Relaxed crystal structures

WSiO5 (C2/c), relaxed in HSE06:
{"group": "C2/c", "cell": {"a": 7.332, "b": 7.631, "c": 7.319, "beta": 118.71}, "sites": [["W", "4a", 0, 0, 0], ["Si", "4e", 0, 0.366, 0.25], ["O", "4e", 0, 0.9368, 0.25], ["O", "8f", 0.0132, 0.2374, 0.0793], ["O", "8f", 0.2055, 0.4864, 0.3599]]}

PaMoO5 (C2/c), relaxed in HSE06:
{"group": "C2/c", "cell": {"a": 8.789, "b": 6.369, "c": 7.679, "beta": 115.78}, "sites": [["Pa", "4e", 0, 0.4488, 0.25], ["Mo", "4a", 0, 0, 0], ["O", "4e", 0, 0.0778, 0.25], ["O", "8f", 0.0118, 0.2885, 0.969], ["O", "8f", 0.2528, 0.0261, 0.6294]]}

SmIO5 (C2/c), relaxed in HSE06:
{"group": "C2/c", "cell": {"a": 8.954, "b": 6.466, "c": 7.612, "beta": 115.23}, "sites": [["Sm", "4e", 0, 0.4598, 0.25], ["I", "4a", 0, 0, 0], ["O", "4e", 0, 0.0775, 0.25], ["O", "8f", 0.009, 0.2838, 0.9719], ["O", "8f", 0.2216, 0.0132, 0.6133]]}

TiO(SO4) (Pnma), relaxed in HSE06:
{"group": "Pnma", "cell": {"a": 11.094, "b": 5.244, "c": 6.576}, "sites": [["Ti", "4c", 0.056, 0.25, 0.1553], ["S", "4c", 0.3448, 0.25, 0.9759], ["O", "4a", 0, 0, 0], ["O", "4c", 0.2153, 0.25, 0.0236], ["O", "4c", 0.4104, 0.25, 0.1705], ["O", "8d", 0.127, 0.5195, 0.3627]]}

TiO(SO4) (Pnma), relaxed in HSEsol:
{"group": "Pnma", "cell": {"a": 11.032, "b": 5.209, "c": 6.535}, "sites": [["Ti", "4c", 0.0564, 0.25, 0.1559], ["S", "4c", 0.345, 0.25, 0.9755], ["O", "4a", 0, 0, 0], ["O", "4c", 0.2152, 0.25, 0.0231], ["O", "4c", 0.4107, 0.25, 0.1705], ["O", "8d", 0.1267, 0.5187, 0.3618]]}

PaSbO5 (C2/c), relaxed in HSE06:
{"group": "C2/c", "cell": {"a": 8.793, "b": 6.499, "c": 7.593, "beta": 115.49}, "sites": [["Pa", "4e", 0, 0.4635, 0.25], ["Sb", "4a", 0, 0, 0], ["O", "4e", 0, 0.0863, 0.25], ["O", "8f", 0.009, 0.299, 0.9693], ["O", "8f", 0.247, 0.0207, 0.6263]]}

TaO(PO4) (Pnma), relaxed in HSE06:
{"group": "Pnma", "cell": {"a": 11.32, "b": 5.36, "c": 6.717}, "sites": [["Ta", "4c", 0.0627, 0.25, 0.1681], ["P", "4c", 0.3461, 0.25, 0.9717], ["O", "4a", 0, 0, 0], ["O", "4c", 0.2156, 0.25, 0.0311], ["O", "4c", 0.4201, 0.25, 0.1624], ["O", "8d", 0.1284, 0.5157, 0.3523]]}
